Relaxed structures from a DFT study of CHNH2 adsorbed on Mo(111)

They can include metastable forms and reference structures, such as a clean host or a free molecule. Learned potentials proposed many of the starting structures, and made any amorphous part.

A slab (CH3Mo84N), relaxed in rev-vdW-DF2 with the first 42 atoms held:
89
Lattice="11.7814 0 0 -5.8907 10.203 0 0 0 25" pbc="T T F"
Mo 9.257 0.486 6
Mo 1.683 1.943 6
Mo 5.891 3.401 6
Mo -1.683 4.859 6
Mo 2.525 6.316 6
Mo 6.732 7.774 6
Mo -0.841 9.231 6
Mo 6.732 0.972 6.909
Mo -0.841 2.429 6.909
Mo 3.366 3.887 6.909
Mo 7.574 5.344 6.909
Mo 0 6.802 6.909
Mo 4.208 8.26 6.909
Mo -3.366 9.717 6.909
Mo 0 0 7.818
Mo 4.208 1.458 7.818
Mo 8.415 2.915 7.818
Mo 0.842 4.373 7.818
Mo 5.049 5.83 7.818
Mo -2.525 7.288 7.818
Mo 1.683 8.745 7.818
Mo 9.257 0.486 8.727
Mo 1.683 1.943 8.727
Mo 5.891 3.401 8.727
Mo -1.683 4.859 8.727
Mo 2.525 6.316 8.727
Mo 6.732 7.774 8.727
Mo -0.841 9.231 8.727
Mo 6.732 0.972 9.636
Mo -0.841 2.429 9.636
Mo 3.366 3.887 9.636
Mo 7.574 5.344 9.636
Mo 0 6.802 9.636
Mo 4.208 8.26 9.636
Mo -3.366 9.717 9.636
Mo 0 0 10.545
Mo 4.208 1.458 10.545
Mo 8.415 2.915 10.545
Mo 0.842 4.373 10.545
Mo 5.049 5.83 10.545
Mo -2.525 7.288 10.545
Mo 1.683 8.745 10.545
Mo 9.255 0.488 11.454
Mo 1.682 1.941 11.472
Mo 5.887 3.395 11.465
Mo -1.677 4.863 11.467
Mo 2.524 6.313 11.465
Mo 6.735 7.771 11.46
Mo -0.843 9.234 11.468
Mo 4.208 8.248 12.34
Mo 6.725 0.958 12.394
Mo -0.837 2.423 12.398
Mo 3.364 3.877 12.403
Mo 7.575 5.341 12.391
Mo 0.008 6.806 12.414
Mo -3.374 9.715 12.409
Mo 4.198 1.445 13.302
Mo 8.406 2.922 13.28
Mo 0.83 4.37 13.3
Mo 5.045 5.829 13.283
Mo -2.517 7.299 13.3
Mo 1.695 8.737 13.295
Mo 5.877 10.178 13.285
Mo 9.256 0.494 14.187
Mo 1.652 1.907 14.294
Mo 5.877 3.393 14.291
Mo -1.684 4.873 14.278
Mo 2.51 6.318 14.273
Mo 6.736 7.787 14.266
Mo -0.836 9.223 14.293
Mo 6.756 0.942 15.028
Mo -0.86 2.411 15.021
Mo 3.345 3.879 15.02
Mo 7.571 5.359 15.011
Mo 4.214 8.234 15.017
Mo 0.023 6.824 15.054
Mo -3.411 9.718 15.053
Mo 4.2 1.448 15.74
Mo 8.387 2.947 15.719
Mo 0.834 4.361 15.742
Mo 5.079 5.766 15.74
Mo -2.516 7.29 15.746
Mo 1.819 8.81 15.838
Mo 5.751 10.151 15.865
C 3.733 8.98 17.039
H 9.473 0.851 17.321
N 10.139 0.085 17.499
H 3.91 8.234 17.834
H 10.436 0.097 18.48

A slab (CH3Mo84N), relaxed in rev-vdW-DF2 with the first 42 atoms held:
89
Lattice="11.7814 0 0 -5.8907 10.203 0 0 0 25" pbc="T T F"
Mo 9.257 0.486 6
Mo 1.683 1.943 6
Mo 5.891 3.401 6
Mo -1.683 4.859 6
Mo 2.525 6.316 6
Mo 6.732 7.774 6
Mo -0.841 9.231 6
Mo 6.732 0.972 6.909
Mo -0.841 2.429 6.909
Mo 3.366 3.887 6.909
Mo 7.574 5.344 6.909
Mo 0 6.802 6.909
Mo 4.208 8.26 6.909
Mo -3.366 9.717 6.909
Mo 0 0 7.818
Mo 4.208 1.458 7.818
Mo 8.415 2.915 7.818
Mo 0.842 4.373 7.818
Mo 5.049 5.83 7.818
Mo -2.525 7.288 7.818
Mo 1.683 8.745 7.818
Mo 9.257 0.486 8.727
Mo 1.683 1.943 8.727
Mo 5.891 3.401 8.727
Mo -1.683 4.859 8.727
Mo 2.525 6.316 8.727
Mo 6.732 7.774 8.727
Mo -0.841 9.231 8.727
Mo 6.732 0.972 9.636
Mo -0.841 2.429 9.636
Mo 3.366 3.887 9.636
Mo 7.574 5.344 9.636
Mo 0 6.802 9.636
Mo 4.208 8.26 9.636
Mo -3.366 9.717 9.636
Mo 0 0 10.545
Mo 4.208 1.458 10.545
Mo 8.415 2.915 10.545
Mo 0.842 4.373 10.545
Mo 5.049 5.83 10.545
Mo -2.525 7.288 10.545
Mo 1.683 8.745 10.545
Mo 9.259 0.484 11.46
Mo 1.682 1.946 11.468
Mo 5.889 3.404 11.454
Mo -1.684 4.856 11.472
Mo 2.521 6.311 11.465
Mo 6.738 7.778 11.467
Mo -0.842 9.228 11.465
Mo 6.733 0.96 12.34
Mo -0.849 2.427 12.409
Mo 3.359 3.873 12.394
Mo 7.579 5.338 12.398
Mo -0.003 6.793 12.403
Mo 4.208 8.257 12.391
Mo -3.358 9.721 12.414
Mo 0.007 0.011 13.3
Mo 4.22 1.449 13.294
Mo 8.401 2.89 13.285
Mo 0.832 4.36 13.302
Mo 5.04 5.837 13.281
Mo -2.536 7.286 13.3
Mo 1.679 8.744 13.283
Mo 5.89 3.409 14.187
Mo 9.261 0.499 14.267
Mo 1.688 1.935 14.293
Mo -1.714 4.822 14.294
Mo 2.511 6.309 14.291
Mo 6.731 7.789 14.278
Mo -0.856 9.233 14.274
Mo 6.739 0.946 15.017
Mo 3.39 3.857 15.028
Mo 7.555 5.326 15.02
Mo -0.021 6.794 15.019
Mo 4.205 8.274 15.011
Mo -0.886 2.431 15.053
Mo -3.343 9.74 15.054
Mo 0.008 0.002 15.746
Mo 0.835 4.364 15.74
Mo 5.021 5.862 15.719
Mo -2.532 7.276 15.742
Mo 1.712 8.681 15.74
Mo 4.343 1.523 15.839
Mo 8.275 2.863 15.865
C 6.258 1.692 17.039
H 6.106 3.765 17.318
N 6.772 3 17.499
H 6.438 0.944 17.831
H 7.066 3.012 18.482

A slab (CH3Mo84N), relaxed in rev-vdW-DF2 with the first 42 atoms held:
89
Lattice="11.7814 0 0 -5.8907 10.203 0 0 0 25" pbc="T T F"
Mo 9.257 0.486 6
Mo 1.683 1.943 6
Mo 5.891 3.401 6
Mo -1.683 4.859 6
Mo 2.525 6.316 6
Mo 6.732 7.774 6
Mo -0.841 9.231 6
Mo 6.732 0.972 6.909
Mo -0.841 2.429 6.909
Mo 3.366 3.887 6.909
Mo 7.574 5.344 6.909
Mo 0 6.802 6.909
Mo 4.208 8.26 6.909
Mo -3.366 9.717 6.909
Mo 0 0 7.818
Mo 4.208 1.458 7.818
Mo 8.415 2.915 7.818
Mo 0.842 4.373 7.818
Mo 5.049 5.83 7.818
Mo -2.525 7.288 7.818
Mo 1.683 8.745 7.818
Mo 9.257 0.486 8.727
Mo 1.683 1.943 8.727
Mo 5.891 3.401 8.727
Mo -1.683 4.859 8.727
Mo 2.525 6.316 8.727
Mo 6.732 7.774 8.727
Mo -0.841 9.231 8.727
Mo 6.732 0.972 9.636
Mo -0.841 2.429 9.636
Mo 3.366 3.887 9.636
Mo 7.574 5.344 9.636
Mo 0 6.802 9.636
Mo 4.208 8.26 9.636
Mo -3.366 9.717 9.636
Mo 0 0 10.545
Mo 4.208 1.458 10.545
Mo 8.415 2.915 10.545
Mo 0.842 4.373 10.545
Mo 5.049 5.83 10.545
Mo -2.525 7.288 10.545
Mo 1.683 8.745 10.545
Mo 9.257 0.483 11.465
Mo 1.685 1.941 11.46
Mo 5.889 3.403 11.468
Mo -1.685 4.861 11.454
Mo 2.524 6.314 11.472
Mo 6.729 7.768 11.465
Mo -0.835 9.236 11.467
Mo -0.841 2.417 12.339
Mo 6.741 0.975 12.414
Mo 3.359 3.885 12.409
Mo 7.566 5.331 12.394
Mo 0.005 6.796 12.398
Mo 4.205 8.25 12.403
Mo -3.365 9.713 12.391
Mo 4.215 1.469 13.3
Mo 8.428 2.907 13.295
Mo 0.828 4.348 13.285
Mo 5.04 5.817 13.302
Mo -2.534 7.294 13.28
Mo 1.672 8.743 13.299
Mo 5.886 10.202 13.283
Mo -1.684 4.867 14.187
Mo 9.242 0.487 14.274
Mo 1.687 1.956 14.264
Mo 5.896 3.392 14.293
Mo 2.493 6.28 14.293
Mo 6.718 7.766 14.292
Mo -0.843 9.245 14.278
Mo -0.834 2.403 15.016
Mo 7.598 5.314 15.028
Mo -0.018 6.783 15.022
Mo 4.187 8.252 15.02
Mo -3.369 9.732 15.011
Mo 6.755 0.994 15.054
Mo 3.321 3.888 15.053
Mo 4.215 1.459 15.745
Mo 5.041 5.821 15.74
Mo -2.553 7.319 15.718
Mo 1.675 8.733 15.742
Mo 5.92 10.139 15.741
Mo 8.551 2.979 15.838
Mo 0.704 4.322 15.864
C -1.317 3.148 17.038
H -1.465 5.222 17.315
N -0.8 4.456 17.495
H -1.136 2.402 17.832
H -0.505 4.47 18.477

A slab (CH3Mo84N), relaxed in rev-vdW-DF2 with the first 42 atoms held:
89
Lattice="11.7814 0 0 -5.8907 10.203 0 0 0 25" pbc="T T F"
Mo 9.257 0.486 6
Mo 1.683 1.943 6
Mo 5.891 3.401 6
Mo -1.683 4.859 6
Mo 2.525 6.316 6
Mo 6.732 7.774 6
Mo -0.841 9.231 6
Mo 6.732 0.972 6.909
Mo -0.841 2.429 6.909
Mo 3.366 3.887 6.909
Mo 7.574 5.344 6.909
Mo 0 6.802 6.909
Mo 4.208 8.26 6.909
Mo -3.366 9.717 6.909
Mo 0 0 7.818
Mo 4.208 1.458 7.818
Mo 8.415 2.915 7.818
Mo 0.842 4.373 7.818
Mo 5.049 5.83 7.818
Mo -2.525 7.288 7.818
Mo 1.683 8.745 7.818
Mo 9.257 0.486 8.727
Mo 1.683 1.943 8.727
Mo 5.891 3.401 8.727
Mo -1.683 4.859 8.727
Mo 2.525 6.316 8.727
Mo 6.732 7.774 8.727
Mo -0.841 9.231 8.727
Mo 6.732 0.972 9.636
Mo -0.841 2.429 9.636
Mo 3.366 3.887 9.636
Mo 7.574 5.344 9.636
Mo 0 6.802 9.636
Mo 4.208 8.26 9.636
Mo -3.366 9.717 9.636
Mo 0 0 10.545
Mo 4.208 1.458 10.545
Mo 8.415 2.915 10.545
Mo 0.842 4.373 10.545
Mo 5.049 5.83 10.545
Mo -2.525 7.288 10.545
Mo 1.683 8.745 10.545
Mo 9.257 0.487 11.471
Mo 1.681 1.94 11.461
Mo 5.891 3.399 11.46
Mo -1.688 4.861 11.466
Mo 2.521 6.322 11.457
Mo 6.734 7.775 11.466
Mo -0.842 9.229 11.468
Mo 3.355 3.881 12.321
Mo 6.728 0.965 12.399
Mo -0.844 2.428 12.405
Mo 7.566 5.347 12.404
Mo -0.005 6.792 12.395
Mo 4.21 8.25 12.402
Mo -3.368 9.714 12.405
Mo 4.197 1.459 13.295
Mo 8.415 2.916 13.297
Mo 0.847 4.368 13.277
Mo 5.034 5.82 13.285
Mo -2.527 7.286 13.3
Mo 1.677 8.748 13.298
Mo 5.876 10.201 13.3
Mo 5.886 3.408 14.232
Mo 2.515 6.303 14.23
Mo 9.246 0.479 14.294
Mo 1.659 1.955 14.262
Mo -1.675 4.85 14.283
Mo 6.722 7.772 14.284
Mo -0.856 9.239 14.297
Mo 6.709 0.986 15.028
Mo -0.827 2.45 15.043
Mo 3.375 3.854 14.997
Mo 7.533 5.349 15.03
Mo 0.009 6.771 15.028
Mo 4.202 8.21 15.037
Mo -3.372 9.735 15.032
Mo 8.406 2.908 15.737
Mo -2.533 7.282 15.74
Mo 1.666 8.743 15.736
Mo 5.883 10.186 15.742
Mo 4.199 1.48 15.774
Mo 0.855 4.401 15.826
Mo 4.953 5.769 15.825
C 3.755 4.292 17.046
N 2.365 4.577 17.551
H 4.377 3.801 17.817
H 2.288 5.55 17.879
H 2.114 3.963 18.337

A slab (CH3Mo84N), relaxed in rev-vdW-DF2 with the first 42 atoms held:
89
Lattice="11.7814 0 0 -5.8907 10.203 0 0 0 25" pbc="T T F"
Mo 9.257 0.486 6
Mo 1.683 1.943 6
Mo 5.891 3.401 6
Mo -1.683 4.859 6
Mo 2.525 6.316 6
Mo 6.732 7.774 6
Mo -0.841 9.231 6
Mo 6.732 0.972 6.909
Mo -0.841 2.429 6.909
Mo 3.366 3.887 6.909
Mo 7.574 5.344 6.909
Mo 0 6.802 6.909
Mo 4.208 8.26 6.909
Mo -3.366 9.717 6.909
Mo 0 0 7.818
Mo 4.208 1.458 7.818
Mo 8.415 2.915 7.818
Mo 0.842 4.373 7.818
Mo 5.049 5.83 7.818
Mo -2.525 7.288 7.818
Mo 1.683 8.745 7.818
Mo 9.257 0.486 8.727
Mo 1.683 1.943 8.727
Mo 5.891 3.401 8.727
Mo -1.683 4.859 8.727
Mo 2.525 6.316 8.727
Mo 6.732 7.774 8.727
Mo -0.841 9.231 8.727
Mo 6.732 0.972 9.636
Mo -0.841 2.429 9.636
Mo 3.366 3.887 9.636
Mo 7.574 5.344 9.636
Mo 0 6.802 9.636
Mo 4.208 8.26 9.636
Mo -3.366 9.717 9.636
Mo 0 0 10.545
Mo 4.208 1.458 10.545
Mo 8.415 2.915 10.545
Mo 0.842 4.373 10.545
Mo 5.049 5.83 10.545
Mo -2.525 7.288 10.545
Mo 1.683 8.745 10.545
Mo 9.256 0.482 11.461
Mo 1.688 1.947 11.464
Mo 5.89 3.405 11.466
Mo -1.68 4.858 11.466
Mo 2.524 6.318 11.47
Mo 6.728 7.777 11.472
Mo -0.842 9.228 11.464
Mo 6.729 0.964 12.394
Mo -0.844 2.432 12.397
Mo 3.368 3.893 12.408
Mo 7.581 5.331 12.361
Mo -0.008 6.802 12.402
Mo 4.201 8.25 12.392
Mo -3.362 9.716 12.385
Mo 0.001 0.007 13.29
Mo 4.19 1.459 13.291
Mo 8.414 2.907 13.278
Mo 0.844 4.38 13.298
Mo 5.067 5.829 13.309
Mo -2.544 7.268 13.286
Mo 1.679 8.739 13.292
Mo 6.735 7.793 14.202
Mo 9.251 0.481 14.28
Mo 1.668 1.954 14.281
Mo 5.866 3.385 14.265
Mo -1.683 4.889 14.295
Mo 2.52 6.313 14.297
Mo -0.87 9.217 14.28
Mo 6.711 0.967 15.007
Mo -0.849 2.445 15.019
Mo 3.377 3.913 15.045
Mo 7.594 5.263 15.043
Mo -0.019 6.82 15.046
Mo 4.215 8.256 15.015
Mo -3.37 9.712 15.031
Mo 11.753 0.021 15.738
Mo 4.191 1.457 15.741
Mo 8.409 2.851 15.741
Mo 0.845 4.363 15.748
Mo 1.665 8.743 15.743
Mo 5.103 5.86 15.788
Mo -2.521 7.391 15.887
C 7.338 6.526 16.737
H 6.596 7.317 16.994
N -3.414 6.49 17.75
H -3.022 5.571 17.969
H -3.552 7.064 18.587
